Relaxed point defects in Ta3Pt2Ni4 (Immm)

Each is one defect in a periodic cell, named by the atoms that it adds and removes. Nearby atoms may have rearranged, and its site needn't be the most stable one. Unless it was free, the lattice is the bulk crystal's, which may come from another functional.

One Ni vacancy (Ni31Pt16Ta24), relaxed in r2SCAN:
71
Lattice="0 -8.126 6.5114 9.5555 0 -6.5114 19.1109 16.252 -13.0228" pbc="T T T"
Ni 26.997 14.953 -17.837
Ni 25.533 13.472 -16.283
Ta 23.882 12.194 -14.642
Ta 22.23 8.136 -13.023
Ta 28.657 8.128 -13.023
Ni 22.194 10.896 -13.023
Ni 22.18 13.493 -13.023
Pt 23.894 6.716 -11.411
Ni 17.42 6.829 -11.364
Ni 20.818 6.823 -11.417
Ni 17.455 9.423 -11.38
Ni 20.784 9.424 -11.386
Pt 23.895 9.545 -11.422
Ta 17.471 12.197 -11.375
Ta 20.76 12.183 -11.382
Ni 15.977 5.346 -9.762
Ni 22.22 5.357 -9.757
Pt 19.167 5.451 -9.841
Ta 19.115 8.116 -9.77
Ta 22.243 8.131 -9.762
Ta 15.958 8.156 -9.789
Ni 15.986 10.884 -9.78
Pt 19.106 10.767 -9.744
Ta 17.471 4.071 -8.159
Ta 20.76 4.057 -8.153
Ni 17.441 6.827 -8.208
Ni 20.759 6.812 -8.159
Ta 14.353 4.067 -8.13
Pt 14.338 6.716 -8.124
Ni 17.424 9.423 -8.138
Pt 14.34 9.545 -8.112
Ta 16.005 0.012 -6.511
Pt 9.608 2.649 -6.511
Pt 19.103 2.647 -6.511
Ni 16.018 2.778 -6.511
Ni 12.704 5.299 -6.511
Ni 16.063 5.375 -6.511
Pt 19.09 5.48 -6.511
Ta 9.559 8.115 -6.511
Ta 16.013 8.115 -6.511
Pt 14.253 1.438 -4.982
Pt 14.343 -1.408 -4.907
Ni 11.203 -1.314 -4.864
Ni 7.869 1.297 -4.884
Ni 11.24 1.278 -4.888
Ta 11.263 4.028 -4.918
Ta 7.89 4.055 -4.886
Ta 14.353 4.067 -4.893
Ni 12.665 -2.769 -3.265
Ta 9.56 -0.01 -3.253
Ta 12.687 0.005 -3.261
Pt 9.551 2.641 -3.279
Ni 12.681 2.766 -3.284
Pt 9.611 -2.675 -3.182
Ta 6.402 0.03 -3.234
Ni 6.43 2.758 -3.243
Ni 7.864 -1.297 -1.659
Ta 7.89 -4.071 -1.626
Ta 11.263 -4.098 -1.594
Pt 4.787 -1.408 -1.604
Ni 11.263 -1.303 -1.606
Ni 7.9 1.297 -1.642
Ni 11.229 1.298 -1.637
Pt 4.697 1.438 -1.53
Ni 6.464 -5.359 0
Ni 6.465 -2.767 0
Pt 9.53 -2.654 0
Ta 3.08 -0.06 0
Ta 4.771 -4.058 1.62
Ni 3.126 -5.36 3.284
Ni 1.685 -6.848 4.888
